Relaxed point defects in Hf2CrN4 (Pnma)

Each is one defect in a periodic cell, named by the atoms that it adds and removes. Nearby atoms may have rearranged, and its site needn't be the most stable one. Unless it was free, the lattice is the bulk crystal's, which may come from another functional.

One N vacancy (Cr12Hf24N47, net moment 26.7 μB), relaxed in r2SCAN:
83
Lattice="0 9.1468 0 0 0 -10.9949 -8.6705 12.1958 21.9897" pbc="T T T"
Cr -0.456 0.768 -6.658
Cr -0.439 3.803 -6.693
Cr -0.449 6.851 -6.655
N -1.283 2.269 -5.293
N -1.299 5.357 -5.3
N -1.281 8.394 -5.275
Hf -2.137 3.81 -3.929
Hf -2.229 6.862 -3.819
Hf -2.214 9.901 -3.821
N -0.033 3.807 -3.251
N -0.051 0.767 -3.198
N -0.033 6.862 -3.234
N -2.147 5.33 -2.168
N -2.065 8.372 -2.165
N -2.161 11.463 -2.162
Hf -1.036 3.824 -1.11
Hf -0.919 6.859 -1.146
Hf -1 9.911 -1.117
Cr -3.788 11.133 -1.092
Cr -3.705 5.551 -0.937
N -3.044 9.942 0.139
N -3.05 13.068 0.111
N -3.081 6.88 0.152
N -0.651 3.806 1.013
N -0.666 6.85 0.994
N -0.667 9.912 1.013
Hf -2.09 5.323 1.743
Hf -2.125 8.384 1.741
Hf -2.113 11.439 1.722
N -4.279 8.39 2.241
N -4.276 11.444 2.198
N -4.284 14.489 2.237
N -2.256 6.87 3.349
N -2.256 9.915 3.342
N -2.258 3.813 3.353
Hf -3.369 5.342 4.383
Hf -3.37 8.389 4.386
Hf -3.369 11.435 4.384
N -4.939 12.953 4.436
N -4.935 9.92 4.501
N -4.934 16.007 4.505
N -3.72 8.38 6.493
N -3.746 11.497 6.529
Hf -5.365 12.954 6.494
N -3.752 14.409 6.527
Hf -5.292 9.913 6.621
Hf -5.297 15.998 6.621
N -6.339 11.475 7.707
N -6.344 14.436 7.704
N -6.393 17.533 7.669
N -4.377 6.878 8.73
N -4.359 9.825 8.759
Hf -6.563 9.908 9.311
Hf -6.741 12.962 9.263
Hf -6.613 16.002 9.305
Cr -3.871 8.264 9.759
N -8.108 14.498 10.024
N -8.085 17.518 9.994
N -8.059 11.425 10.055
N -5.493 11.538 10.585
N -5.568 14.445 10.66
N -5.654 8.383 10.784
Cr -4.815 12.972 12.13
Hf -7.764 14.48 12.141
Hf -7.723 17.533 12.117
Cr -4.86 9.907 12.189
Hf -7.796 11.438 12.182
Cr -4.895 16.006 12.195
N -6.615 9.918 13.136
N -6.617 12.956 13.111
N -6.623 16.005 13.148
N -8.605 14.482 14.265
N -8.608 17.535 14.256
N -8.612 20.579 14.268
Hf -6.421 11.434 14.785
Hf -6.403 14.486 14.772
Hf -6.421 17.532 14.814
N -7.328 12.957 16.312
N -7.344 16.008 16.302
N -7.344 19.057 16.317
Cr -8.156 14.49 17.689
Cr -8.161 17.535 17.679
Cr -8.187 20.566 17.686
